Relaxed point defects in Pr3NbO4Cl6 (P63/m)

Each is one defect in a periodic cell, named by the atoms that it adds and removes. Nearby atoms may have rearranged, and its site needn't be the most stable one. Unless it was free, the lattice is the bulk crystal's, which may come from another functional.

Cl in place of one Pr atom (Cl37Nb6O24Pr17, charge +4), loosely relaxed in r2SCAN:
84
Lattice="0 0 11.9356 12.83 0 0 6.415 11.1111 0" pbc="T T T"
Cl 4.56 1.5 0.524
Cl 7.679 0.881 0.932
Cl 2.491 2.235 0.87
O 5.906 4.01 0.904
O 11.085 7.661 0.944
Pr 9.547 3.12 1.014
O 13.875 5.716 0.992
Cl 8.435 6.173 0.97
Pr 5.541 6.833 0.999
Nb 12.957 7.441 1.01
O 14.068 8.938 0.989
Cl 17.078 9.596 1.011
Cl 9.027 9.93 1.044
Cl 12.985 2.783 1.22
O 8.096 3.439 2.789
Nb 6.232 3.774 2.84
Pr 9.789 7.986 2.925
Cl 10.907 4.787 3.037
Cl 16.025 7.021 2.95
O 12.915 7.105 2.992
Cl 6.78 8.433 3
Pr 14.976 9.993 2.962
Cl 11.861 10.16 3.019
Cl 10.308 1.294 3.07
O 5.122 2.337 3.127
Pr 13.924 4.845 3.077
O 5.712 5.591 3.06
Cl 0.759 0.979 4.256
Cl 3.292 4.025 4.779
Pr 4.47 1.083 4.881
Cl 12.708 2.657 4.892
Pr 9.114 3.254 4.944
O 14.1 8.902 4.885
Cl 9.019 9.995 4.853
Cl 7.51 0.819 4.963
O 6.604 3.822 4.987
Cl 8.44 6.228 5.036
Pr 5.424 6.869 4.983
Nb 12.867 7.478 5.029
O 10.997 7.718 4.996
Cl 17.044 9.56 4.99
O 13.532 5.67 5.18
Cl 10.182 1.245 6.843
O 5.236 2.215 6.807
Nb 6.329 3.779 6.885
Cl 6.814 8.542 6.906
Pr 14.905 9.812 6.943
Cl 11.75 10.284 6.924
Cl 2.374 1.61 6.978
Pr 14.313 4.433 6.975
Cl 11.199 4.478 6.979
Cl 15.993 6.959 6.982
O 12.923 7.609 6.975
Pr 9.726 8.059 6.986
O 8.182 3.549 7.119
O 5.679 5.543 7.062
Cl 12.567 2.559 8.696
Pr 4.616 1.203 8.804
O 13.557 5.662 8.787
Cl 7.641 0.803 8.934
Cl 8.427 6.215 8.912
Pr 5.472 7.075 8.914
Cl 17.072 9.68 8.9
Pr 9.456 3.117 8.973
O 6.09 3.369 9.049
Nb 12.889 7.466 8.962
O 11.01 7.688 8.952
O 14.16 8.868 9.012
Cl 9.053 10.094 8.982
Cl 3.187 3.875 9.297
Cl 13.55 1.446 10.056
Cl 11.908 10.144 10.727
O 5.951 5.679 10.756
Cl 10.376 1.247 10.941
Nb 6.346 3.878 10.89
Cl 10.98 4.73 10.933
Pr 13.843 4.759 10.896
O 12.985 7.096 10.941
O 8.175 3.55 10.996
Cl 16.115 6.966 10.963
Pr 9.723 8.111 10.964
Cl 6.791 8.557 10.962
Pr 15.001 9.944 10.952
O 5.022 2.146 11.064

Cl in place of one Pr atom (Cl37Nb6O24Pr17, charge -2), loosely relaxed in r2SCAN:
84
Lattice="0 0 11.9356 12.83 0 0 6.415 11.1111 0" pbc="T T T"
Cl 4.636 1.391 0.614
O 10.987 7.657 0.808
Cl 7.816 0.742 0.919
Cl 3.351 4.308 0.945
Cl 16.964 9.524 0.945
Cl 12.591 2.77 0.983
Pr 9.447 3.184 0.984
O 6.628 3.553 0.96
O 13.536 5.659 0.98
Cl 8.34 6.166 1.018
Pr 5.243 6.743 1.027
Nb 12.844 7.409 1.075
O 14.033 8.89 1.13
Cl 8.88 9.77 1.062
Nb 6.405 3.624 2.902
Pr 14 4.314 2.94
Cl 10.898 4.898 2.943
O 5.616 5.363 2.881
Pr 9.943 7.965 2.945
Cl 10.401 1.235 2.988
Cl 2.164 1.681 3.035
Cl 15.896 7.022 3.043
O 12.523 7.436 2.984
Cl 6.537 8.223 3.039
Pr 14.969 9.977 3.002
O 8.296 3.377 3.085
Cl 11.724 10.312 3.09
O 5.337 2.246 3.367
O 13.549 5.703 4.807
Pr 4.101 1.084 4.907
Cl 8.426 6.209 4.913
Cl 17.028 9.608 4.931
Cl 8.797 9.843 4.894
Cl 7.696 0.853 5.044
Pr 9.59 3.17 5.006
O 6.45 4.058 5.042
Pr 5.429 6.393 4.988
Nb 12.846 7.451 5.049
O 14.032 8.927 4.987
Cl 12.56 2.882 5.056
Cl 3.286 4.173 5.057
O 10.97 7.728 5.112
O 5.209 2.141 6.781
Cl 10.443 1.171 6.946
Nb 6.38 3.62 6.907
Pr 13.844 4.697 6.946
Cl 16.029 7.055 6.895
Cl 6.603 8.29 6.9
Pr 15.061 9.94 6.925
Cl 2.214 1.578 6.985
Cl 10.803 5.007 6.964
O 12.963 7.121 6.957
Pr 9.57 7.976 6.978
Cl 11.58 10.259 6.957
O 8.257 3.358 7.062
O 5.715 5.377 7.195
Cl 12.567 2.872 8.802
O 14.054 8.869 8.753
Pr 4.334 1.338 8.912
Pr 9.701 3.117 8.949
Cl 3.262 4.26 8.865
O 10.929 7.628 8.918
Cl 8.79 9.921 8.901
Cl 7.753 0.758 8.951
O 6.084 3.257 9.046
Cl 8.262 6.165 8.974
Pr 5.288 6.802 8.977
Nb 12.815 7.456 9.037
Cl 17.008 9.563 9.022
O 13.493 5.688 9.082
Cl 11.697 10.203 10.535
Cl 2.128 1.69 10.63
O 8.294 3.511 10.805
Cl 10.433 1.284 10.947
Nb 6.42 3.674 10.911
Pr 13.968 4.295 10.944
Cl 10.926 4.976 10.943
O 5.765 5.43 10.921
Cl 15.965 6.984 10.91
O 13.078 7.649 10.944
Pr 9.567 8.055 10.927
Pr 14.711 9.692 10.925
Cl 6.621 8.359 10.976
O 5.146 2.084 11.117

Cl in place of one Pr atom (Cl37Nb6O24Pr17, charge -4), loosely relaxed in r2SCAN:
84
Lattice="0 0 11.9356 12.83 0 0 6.415 11.1111 0" pbc="T T T"
O 13.49 5.667 0.813
Cl 12.602 2.825 0.908
Cl 8.354 6.106 0.935
O 10.957 7.71 0.949
Cl 16.923 9.536 0.9
Cl 7.75 0.782 1.008
Pr 9.747 3.02 0.967
O 6.285 3.921 0.993
Pr 5.316 6.335 0.985
Nb 12.827 7.431 1.003
Cl 8.593 9.667 0.968
Cl 3.21 4.179 1.076
O 14.001 8.915 1.105
Cl 4.107 0.806 1.664
O 8.412 3.365 2.861
Nb 6.529 3.695 2.947
Cl 10.864 4.98 2.904
O 12.966 7.103 2.938
Pr 9.563 7.913 2.895
Cl 6.545 8.209 2.897
Cl 10.491 1.143 3.043
Pr 13.855 4.664 2.963
Cl 15.979 7.028 2.961
Pr 15.03 9.933 2.984
O 5.691 5.411 3.123
Cl 1.595 1.875 3.295
O 5.575 2.27 3.45
Cl 11.99 9.839 3.397
Pr 3.93 1.048 4.332
O 10.904 7.588 4.842
Cl 8.74 9.808 4.834
Nb 12.821 7.551 4.948
Cl 17.139 9.522 4.942
Cl 7.78 0.763 5.005
Pr 9.446 3.196 4.98
O 6.896 3.849 5.034
Cl 3.339 4.241 4.963
Cl 8.342 6.289 4.984
Pr 5.318 6.68 5.012
O 14.22 8.849 5.034
Cl 12.333 3.047 5.122
O 13.555 5.796 5.081
Cl 2.209 1.66 6.82
Cl 11.487 10.427 6.778
Nb 6.506 3.68 6.934
Pr 13.946 4.424 6.942
O 12.545 7.569 6.917
Pr 9.893 7.936 6.93
Pr 15.115 9.946 6.944
Cl 10.441 1.129 7.014
O 8.408 3.26 6.996
O 5.707 5.435 6.989
Cl 15.927 7.028 6.977
Cl 6.619 8.354 6.963
O 5.298 2.297 7.054
Cl 10.799 5.075 7.066
Cl 3.351 4.19 8.845
O 14.049 8.924 8.776
Cl 7.657 0.744 8.929
Pr 4.201 1.184 8.901
Cl 12.538 2.877 8.875
O 13.552 5.729 8.896
Cl 8.34 6.326 8.933
Pr 5.313 6.704 8.933
Nb 12.832 7.482 8.949
Cl 8.817 9.921 8.864
Pr 9.437 3.181 9.021
O 6.888 3.809 8.956
O 10.953 7.714 9.033
Cl 16.995 9.483 9.045
O 5.312 2.237 10.615
Cl 2.155 1.704 10.715
Cl 11.63 10.272 10.738
Cl 10.423 1.149 10.842
O 5.629 5.368 10.806
Nb 6.438 3.625 10.899
Pr 14.019 4.343 10.875
Cl 10.921 5.022 10.903
Cl 15.935 6.925 10.933
O 13.041 7.648 10.906
Pr 9.572 8.057 10.935
Pr 14.704 9.75 10.943
Cl 6.55 8.231 10.968
O 8.341 3.319 11.104

Cl in place of one Pr atom (Cl37Nb6O24Pr17, charge +1, atomic moments summing to 0.8 μB), loosely relaxed in r2SCAN:
84
Lattice="0 0 11.9356 12.83 0 0 6.415 11.1111 0" pbc="T T T"
Cl 3.767 1.524 0.794
Cl 8.753 9.822 0.843
Cl 7.725 0.85 1.019
Cl 12.604 2.928 1.034
Pr 9.632 3.103 1.029
O 6.205 4 1
Cl 3.175 4.405 1.008
O 13.495 5.772 1.014
Cl 8.428 6.116 0.983
Pr 5.382 6.508 1.002
Nb 12.791 7.528 1.005
O 10.914 7.748 0.996
O 14.024 8.943 1.002
Cl 17.036 9.543 0.973
Cl 2.473 1.421 2.444
Nb 6.4 3.702 2.932
Cl 6.723 8.321 2.924
Cl 10.436 1.164 3.043
O 8.281 3.373 2.967
Pr 13.833 4.728 3.035
Cl 15.953 7.058 3.025
O 12.794 7.225 2.999
Pr 9.683 7.968 3.009
Pr 15.006 9.98 2.964
Cl 11.66 10.17 3.042
Cl 10.85 4.944 3.098
O 5.688 5.503 3.081
O 5.33 2.234 3.156
Cl 12.828 2.706 4.806
O 14.032 8.929 4.847
Pr 4.408 1.129 4.911
Cl 3.275 4.052 4.856
Cl 8.836 10.044 4.873
Pr 9.563 3.1 5.007
O 6.467 3.878 4.999
Pr 5.365 6.714 5.007
Nb 12.816 7.485 4.986
Cl 7.643 0.797 5.053
O 13.512 5.716 5.148
Cl 8.368 6.238 5.057
O 10.929 7.716 5.068
Cl 17.009 9.526 5.051
O 5.234 2.204 6.893
O 8.266 3.468 6.914
Nb 6.377 3.728 6.887
Pr 14.056 4.279 6.893
Cl 15.944 6.913 6.949
Cl 11.593 10.299 6.934
Cl 2.311 1.547 6.977
O 13.017 7.707 6.961
Pr 9.548 8.12 6.959
Cl 6.67 8.458 6.978
Pr 14.813 9.669 6.967
Cl 10.394 1.264 7.105
Cl 11.101 4.582 7.112
O 5.675 5.49 7.073
O 13.494 5.615 8.788
O 10.941 7.656 8.829
Cl 7.552 0.692 8.885
Pr 4.518 1.221 8.928
Cl 8.317 6.18 8.901
Nb 12.829 7.409 8.913
Cl 17.004 9.543 8.926
Pr 9.164 3.151 8.999
O 6.525 3.48 8.984
Cl 3.29 4.089 9.001
Pr 5.293 6.841 8.957
Cl 8.919 10.029 9.038
O 14.068 8.831 9.082
Cl 13.185 2.091 9.531
Cl 10.881 4.78 10.769
O 5.669 5.452 10.795
Cl 11.731 10.144 10.814
Cl 10.329 1.216 10.851
Cl 1.895 1.705 10.856
Cl 15.925 7.035 10.939
O 12.776 7.17 10.926
Pr 9.75 7.907 10.884
O 5.056 2.175 10.991
Nb 6.28 3.652 10.963
Pr 13.868 4.779 10.958
Cl 6.738 8.321 11.01
Pr 14.952 9.955 10.975
O 8.158 3.382 11.121

Cl in place of one Pr atom (Cl37Nb6O24Pr17, charge +5, atomic moments summing to 0.8 μB), loosely relaxed in r2SCAN:
84
Lattice="0 0 11.9356 12.83 0 0 6.415 11.1111 0" pbc="T T T"
Cl 4.561 1.529 0.505
Cl 2.45 2.286 0.9
O 5.93 4.006 0.905
O 11.049 7.638 0.937
Cl 7.702 0.855 0.953
Pr 9.52 3.118 1.005
O 13.833 5.737 0.997
Cl 8.455 6.093 0.951
Pr 5.545 6.763 0.997
O 14.073 8.941 1.032
Cl 17.155 9.574 0.963
Nb 12.937 7.463 1.051
Cl 9.129 9.961 1.185
Cl 13.014 2.773 1.27
Cl 11.405 10.28 2.638
O 8.094 3.401 2.804
Nb 6.228 3.752 2.845
Cl 16.015 7.008 2.943
Pr 15.156 9.997 2.934
Cl 10.384 1.298 3.049
O 12.802 7.135 2.994
Pr 9.812 7.753 2.974
Cl 6.84 8.362 2.97
O 5.072 2.347 3.139
Cl 10.905 4.77 3.064
Pr 13.922 4.88 3.091
O 5.701 5.563 3.067
Cl 0.976 0.894 4.404
Cl 7.446 0.77 4.846
Cl 12.808 2.655 4.808
Cl 3.288 4.056 4.811
O 14.049 8.949 4.764
Cl 8.954 9.976 4.779
Pr 4.32 1.171 4.917
Pr 9.106 3.191 4.952
O 6.595 3.821 4.992
Pr 5.433 6.826 4.997
O 10.992 7.768 5.04
Cl 17.074 9.531 5.01
Cl 8.448 6.191 5.095
Nb 12.87 7.515 5.076
O 13.529 5.706 5.188
Cl 10.173 1.215 6.81
O 5.211 2.233 6.802
Nb 6.329 3.779 6.891
Cl 6.797 8.57 6.911
Pr 14.876 9.765 6.926
Cl 11.655 10.324 6.872
Cl 11.199 4.45 6.987
Pr 14.293 4.433 6.977
Cl 16.015 6.964 6.978
O 13.051 7.751 6.97
Pr 9.645 8.118 7.001
Cl 2.353 1.627 7.077
O 8.178 3.509 7.122
O 5.706 5.554 7.083
Cl 12.555 2.575 8.683
Pr 4.619 1.215 8.813
O 13.553 5.707 8.772
Cl 7.644 0.776 8.92
Cl 8.427 6.215 8.905
Pr 5.476 7.086 8.926
O 11.017 7.681 8.873
Cl 17.085 9.676 8.905
Pr 9.465 3.087 8.965
O 6.094 3.358 9.044
Nb 12.905 7.497 9
O 14.191 8.878 9.038
Cl 9.033 10.102 9.047
Cl 3.198 3.947 9.282
Cl 13.572 1.583 10.103
O 5.952 5.681 10.747
Cl 11.903 10.114 10.722
Cl 10.403 1.24 10.946
Nb 6.35 3.874 10.88
Cl 10.998 4.719 10.934
Pr 13.852 4.79 10.884
O 12.939 7.128 10.94
Pr 9.799 8.004 10.906
O 5.023 2.172 11.048
O 8.178 3.527 10.971
Cl 16.093 6.969 10.98
Pr 15.029 9.948 10.961
Cl 6.919 8.546 11.061

Cl in place of one Pr atom (Cl37Nb6O24Pr17, charge -1, atomic moments summing to 0.8 μB), loosely relaxed in r2SCAN:
84
Lattice="0 0 11.9356 12.83 0 0 6.415 11.1111 0" pbc="T T T"
Cl 4.353 1.454 0.463
O 10.973 7.656 0.819
Cl 7.705 0.758 0.923
O 6.58 3.539 0.938
Cl 3.354 4.363 0.925
Cl 12.578 2.797 0.958
Pr 9.437 3.188 0.989
O 13.533 5.677 1.02
Cl 8.331 6.16 1.024
Pr 5.253 6.79 1.034
Cl 16.953 9.537 0.955
Nb 12.831 7.427 1.087
O 14.024 8.9 1.122
Cl 8.888 9.778 1.061
Cl 2.213 1.673 2.934
Nb 6.401 3.642 2.888
O 5.618 5.381 2.874
Cl 10.381 1.236 2.958
Pr 13.993 4.308 2.952
Cl 10.901 4.888 2.954
O 12.516 7.445 2.995
Pr 9.935 7.957 2.961
Pr 14.947 9.983 3.007
O 8.286 3.389 3.077
Cl 15.9 7.027 3.052
Cl 6.555 8.236 3.053
Cl 11.723 10.317 3.058
O 5.326 2.248 3.293
O 13.55 5.688 4.817
Pr 4.124 1.09 4.868
Cl 8.436 6.193 4.944
Cl 17.017 9.613 4.929
Cl 8.813 9.864 4.883
Cl 7.701 0.862 5.043
Cl 12.6 2.834 5.043
Pr 9.608 3.159 4.999
Cl 3.29 4.147 5.049
O 6.436 4.055 5.032
Pr 5.429 6.408 4.987
O 14.024 8.921 4.99
Nb 12.846 7.439 5.054
O 10.97 7.718 5.127
O 5.244 2.132 6.756
Nb 6.398 3.635 6.894
Cl 16.03 7.03 6.911
Cl 6.602 8.321 6.883
Pr 15.06 9.929 6.92
Cl 11.612 10.25 6.929
Cl 10.464 1.177 6.957
Cl 2.257 1.548 6.998
Pr 13.859 4.667 6.952
Cl 10.863 4.933 7.003
O 12.973 7.11 6.962
Pr 9.561 8 6.978
O 8.268 3.372 7.073
O 5.719 5.378 7.209
Pr 4.433 1.282 8.812
O 14.046 8.872 8.764
Cl 7.734 0.759 8.936
Cl 12.686 2.771 8.948
Cl 3.237 4.175 8.927
O 10.933 7.649 8.91
Cl 8.817 9.953 8.922
Pr 9.73 3.087 8.956
Cl 8.27 6.191 8.955
Pr 5.316 6.855 8.964
Nb 12.814 7.452 9.028
Cl 17.006 9.581 9.018
O 6.063 3.222 9.056
O 13.483 5.673 9.063
Cl 11.708 10.204 10.583
O 8.282 3.542 10.787
Cl 2.169 1.585 10.869
Nb 6.42 3.707 10.898
Cl 10.917 4.98 10.928
O 5.795 5.459 10.898
Cl 15.977 6.998 10.892
O 13.073 7.601 10.946
Pr 9.571 8.041 10.925
Pr 14.711 9.705 10.928
Cl 10.373 1.252 10.981
Pr 13.945 4.419 10.979
Cl 6.63 8.391 10.983
O 5.117 2.054 11.086

Cl in place of one Pr atom (Cl37Nb6O24Pr17, charge -3, atomic moments summing to 0.8 μB), loosely relaxed in r2SCAN:
84
Lattice="0 0 11.9356 12.83 0 0 6.415 11.1111 0" pbc="T T T"
O 13.481 5.632 0.85
Cl 8.375 6.185 0.948
Cl 16.937 9.525 0.923
Cl 7.731 0.773 0.985
Cl 12.622 2.753 0.994
Pr 9.708 3.022 0.955
O 6.307 3.977 0.953
Cl 3.234 4.214 1.038
Pr 5.338 6.422 0.968
Nb 12.837 7.408 1.021
O 10.971 7.738 0.973
Cl 8.806 9.921 0.999
O 14.008 8.896 1.101
Cl 4.153 0.81 1.307
O 8.326 3.344 2.846
Nb 6.439 3.678 2.882
Cl 10.857 4.958 2.912
Cl 6.633 8.285 2.905
Pr 13.877 4.592 2.983
Cl 15.977 7.018 2.98
O 12.945 7.128 2.971
Pr 9.628 7.979 2.952
Pr 14.98 9.925 2.989
Cl 10.422 1.136 3.05
O 5.685 5.433 3.084
O 5.361 2.246 3.224
Cl 1.924 1.857 3.365
Cl 11.899 9.969 3.401
Pr 4.148 1.189 4.827
Pr 9.432 3.195 4.937
O 10.927 7.587 4.879
Cl 8.856 9.9 4.946
Cl 7.701 0.78 5.007
Cl 12.376 2.962 5.046
O 6.729 3.797 4.971
Cl 3.357 4.254 5.04
Cl 8.342 6.232 4.959
Pr 5.328 6.7 4.989
Nb 12.839 7.482 4.979
O 14.169 8.844 5.022
Cl 17.119 9.524 4.961
O 13.562 5.734 5.09
Cl 2.152 1.631 6.931
O 5.196 2.245 6.884
O 8.337 3.338 6.944
Nb 6.432 3.676 6.878
O 12.589 7.498 6.945
Cl 6.682 8.347 6.946
Pr 15.075 9.926 6.944
Cl 11.56 10.355 6.917
Cl 10.373 1.164 6.971
Pr 13.911 4.384 6.966
Cl 10.812 5.023 7.016
O 5.702 5.446 6.973
Cl 15.942 7.028 6.975
Pr 9.873 7.894 6.952
O 14.077 8.886 8.802
Cl 7.635 0.752 8.907
Cl 12.478 2.839 8.872
O 6.736 3.737 8.898
Cl 3.348 4.177 8.852
O 13.548 5.692 8.922
Pr 5.328 6.759 8.917
Cl 8.855 9.92 8.875
Pr 4.235 1.208 8.955
Pr 9.41 3.171 8.976
Cl 8.342 6.254 8.969
Nb 12.846 7.45 8.977
O 10.955 7.658 9.038
Cl 17.027 9.516 9.003
Cl 11.686 10.221 10.648
Cl 2.094 1.669 10.672
O 5.281 2.257 10.703
Cl 10.376 1.143 10.834
O 5.649 5.433 10.785
Nb 6.415 3.666 10.862
Pr 13.982 4.309 10.896
Cl 10.929 4.963 10.924
Cl 15.946 6.957 10.91
O 13.016 7.609 10.931
Pr 9.623 8.06 10.939
Pr 14.747 9.75 10.946
Cl 6.635 8.32 10.984
O 8.313 3.349 11.052

Cl in place of one Nb atom (Cl37Nb5O24Pr18, charge +2), loosely relaxed in r2SCAN:
84
Lattice="0 0 11.9356 12.83 0 0 6.415 11.1111 0" pbc="T T T"
Cl 12.787 7.413 0.619
O 13.588 8.682 0.643
O 11.352 7.772 0.709
Cl 3.388 4.243 0.949
Cl 7.54 0.626 0.986
Pr 4.349 1.263 0.962
Pr 9.269 3.242 0.967
O 6.739 3.685 0.979
O 13.193 4.228 1.012
Cl 8.473 6.331 0.956
Pr 5.282 6.809 1.003
Cl 16.748 9.472 1.132
Cl 8.969 9.966 1.067
Cl 12.322 2.815 1.39
Cl 10.382 1.349 2.823
O 5.253 2.278 2.848
Cl 15.835 6.877 2.943
Cl 2.322 1.643 3.04
Nb 6.437 3.762 2.978
Cl 10.954 5.164 3.039
O 5.736 5.515 2.99
Cl 6.669 8.439 2.957
Pr 14.532 9.587 3.027
Cl 11.589 10.361 3.023
O 8.321 3.555 3.107
O 12.968 7.721 3.053
Pr 9.63 8.007 3.096
Pr 14.104 4.316 3.177
Cl 16.862 9.53 4.836
Cl 7.674 0.76 4.887
Nb 12.794 7.403 4.859
Pr 4.593 1.444 4.988
Cl 12.629 2.737 5.007
Pr 9.682 3.18 4.956
O 6.29 3.469 4.964
O 13.559 5.662 5.03
Cl 8.292 6.221 5.017
Pr 5.298 6.881 4.97
O 10.909 7.694 4.983
Cl 8.901 9.918 5.027
Cl 3.405 4.219 5.074
O 13.961 8.872 5.184
O 5.74 5.505 6.808
Cl 10.385 1.137 6.898
Cl 2.329 1.63 6.854
Nb 6.458 3.744 6.943
O 8.326 3.446 6.963
Pr 13.955 4.384 6.964
Cl 10.949 4.922 6.993
Cl 15.918 7.034 7.032
O 12.587 7.462 7.002
Pr 9.756 8.014 6.986
Cl 6.615 8.394 6.999
Pr 14.947 9.935 6.992
Cl 11.656 10.373 6.998
O 5.321 2.233 7.117
Nb 12.799 7.43 8.816
Pr 4.258 1.232 8.948
Cl 12.678 2.656 8.885
Pr 9.703 3.069 8.922
O 6.324 4.049 8.936
Cl 3.328 4.114 8.902
O 13.519 5.667 8.922
Pr 5.421 6.558 8.921
Cl 17.023 9.614 8.915
Cl 8.804 10.042 8.862
Cl 7.658 0.849 8.956
Cl 8.379 6.287 8.955
O 13.972 8.888 9.058
O 10.971 7.744 9.172
O 8.274 3.391 10.762
Pr 13.988 4.329 10.76
Pr 15.059 9.977 10.842
O 5.217 2.28 10.904
Nb 6.418 3.749 10.897
Cl 10.944 4.736 10.934
Cl 15.981 7.03 10.874
Pr 9.453 8.186 10.865
Cl 6.567 8.463 10.934
Cl 11.537 10.358 10.863
Cl 10.383 1.197 11.042
Cl 2.166 1.608 11.031
O 5.77 5.53 11.061
O 13 6.877 11.175

Cl in place of one Nb atom (Cl37Nb5O24Pr18, charge -2), loosely relaxed in r2SCAN:
84
Lattice="0 0 11.9356 12.83 0 0 6.415 11.1111 0" pbc="T T T"
Cl 12.664 8.012 0.695
O 10.84 7.485 0.823
Cl 7.592 0.708 0.947
O 14.321 8.762 0.869
Pr 4.36 1.313 0.969
Cl 12.444 2.578 1.05
Pr 9.526 3.12 0.986
O 6.516 3.524 0.979
Cl 3.469 4.096 0.984
O 13.633 5.368 1.028
Cl 8.28 6.146 1.006
Pr 5.305 6.822 1.01
Cl 8.946 9.938 1.049
Cl 17.068 9.559 1.054
Pr 13.909 4.361 2.89
Pr 9.951 7.887 2.912
Cl 10.223 1.142 3.03
Cl 2.259 1.595 2.979
O 5.212 2.237 2.995
O 8.309 3.442 2.992
Nb 6.419 3.701 2.955
Cl 10.902 4.952 2.978
O 5.715 5.457 2.952
Cl 15.924 6.943 2.999
Cl 6.707 8.342 3
Pr 14.756 9.665 2.959
Cl 11.63 10.427 2.959
O 12.72 7.808 3.076
O 13.532 5.696 4.872
Cl 8.34 6.154 4.942
Pr 5.321 6.744 4.937
Nb 12.83 7.452 4.883
Cl 17.003 9.492 4.917
Cl 8.979 9.941 4.925
Cl 7.558 0.776 4.998
Pr 4.335 1.297 4.987
Pr 9.548 3.156 4.97
O 6.446 3.628 4.966
Cl 3.315 4.163 5.029
Cl 12.511 2.842 5.059
O 10.942 7.64 5.106
O 14.064 8.89 5.138
Cl 10.351 1.142 6.924
Cl 2.225 1.597 6.894
Nb 6.417 3.686 6.938
O 5.733 5.461 6.857
O 5.233 2.201 7.022
O 8.293 3.395 7.013
Pr 13.81 4.688 7.005
Cl 10.829 4.977 6.988
Cl 15.988 6.99 7.002
Pr 9.594 7.991 6.964
Cl 6.66 8.321 6.961
Pr 15.011 9.925 6.983
Cl 11.633 10.282 6.997
O 12.926 7.155 7.053
Cl 7.605 0.842 8.95
Pr 4.183 1.244 8.929
Cl 12.572 2.788 8.856
O 6.317 3.963 8.942
Cl 3.236 4.131 8.918
Nb 12.821 7.466 8.921
O 10.931 7.732 8.947
O 14.057 8.927 8.91
Cl 17.082 9.515 8.92
Cl 8.822 10.001 8.906
Pr 9.659 3.104 8.95
Cl 8.363 6.172 8.961
Pr 5.393 6.492 8.958
O 13.48 5.723 9.187
O 5.201 2.242 10.847
Cl 10.351 1.121 10.917
O 8.3 3.377 10.865
Nb 6.422 3.69 10.924
Cl 10.892 4.883 10.945
Cl 16.012 6.976 10.879
Pr 9.615 7.991 10.94
Cl 6.657 8.348 10.906
Pr 15.023 9.818 10.901
Cl 11.506 10.417 10.877
Cl 2.195 1.57 10.998
O 12.773 7.818 11.029
Pr 13.869 4.352 11.118
O 5.751 5.461 11.067

Cl in place of one Nb atom (Cl37Nb5O24Pr18, charge -4), loosely relaxed in r2SCAN:
84
Lattice="0 0 11.9356 12.83 0 0 6.415 11.1111 0" pbc="T T T"
Cl 13.026 8.502 0.784
Cl 7.484 0.701 0.942
Pr 4.208 1.237 0.929
O 10.997 7.937 0.859
O 14.801 8.826 0.938
Cl 17.388 9.595 0.858
Cl 12.529 2.712 0.975
Pr 9.339 3.15 1.001
O 6.719 3.658 0.966
Cl 3.49 4.099 0.968
Pr 5.318 6.899 1.007
Cl 8.828 10.035 1.05
Cl 8.35 6.234 1.076
O 13.725 5.516 1.163
O 5.19 2.274 2.838
Cl 10.197 1.204 2.903
Nb 6.382 3.743 2.863
Pr 13.915 4.359 2.894
Cl 10.888 4.906 2.935
Pr 10.093 7.938 2.895
O 5.695 5.495 2.982
Cl 15.938 6.977 3.046
Cl 6.707 8.37 3.049
Cl 11.533 10.53 3.034
Cl 2.273 1.595 3.06
O 8.243 3.447 3.099
Pr 14.345 9.532 3.08
O 12.614 7.878 3.328
Cl 12.469 2.636 4.929
O 6.222 3.414 4.946
Cl 16.913 9.571 4.896
Cl 7.588 0.731 4.992
Pr 4.481 1.472 4.97
Pr 9.6 3.123 4.956
Cl 3.307 4.179 5.004
O 13.498 5.561 5.032
Cl 8.225 5.973 5.049
Pr 5.311 6.881 4.951
O 10.809 7.319 5.022
Cl 9.047 9.837 4.985
Nb 12.748 7.296 5.123
O 14.057 8.739 5.283
Cl 2.22 1.514 6.829
Nb 6.399 3.714 6.847
O 5.68 5.464 6.808
Cl 10.33 1.129 6.944
Pr 13.895 4.18 6.925
O 8.258 3.353 6.972
Cl 10.915 4.816 6.962
Cl 16.018 7.038 7.024
O 12.338 7.602 7.013
Pr 9.861 7.929 7.013
Cl 6.662 8.319 6.988
Pr 14.958 9.865 7.044
Cl 11.633 10.46 6.97
O 5.196 2.281 7.117
O 13.574 5.669 8.563
Pr 9.624 3.101 8.93
O 6.294 4.027 8.929
Cl 3.238 4.085 8.95
Cl 8.424 6.104 8.88
Pr 5.445 6.495 8.925
Cl 17.117 9.587 8.922
Cl 8.841 9.997 8.876
Cl 7.614 0.847 8.965
Pr 4.136 1.234 8.958
Cl 12.536 2.72 8.991
Nb 12.844 7.383 9.002
O 14.062 8.889 9.02
O 10.931 7.758 9.105
O 12.856 6.83 10.74
O 8.244 3.35 10.803
Nb 6.384 3.714 10.841
Cl 16.069 6.98 10.81
Cl 6.746 8.273 10.807
Cl 11.484 10.426 10.805
O 5.19 2.253 10.896
Pr 15.152 9.881 10.937
Cl 10.327 1.199 10.984
Cl 2.167 1.601 10.953
Cl 10.752 4.845 11.001
Pr 9.707 8.022 11.025
Pr 13.74 4.741 11.098
O 5.76 5.484 11.091
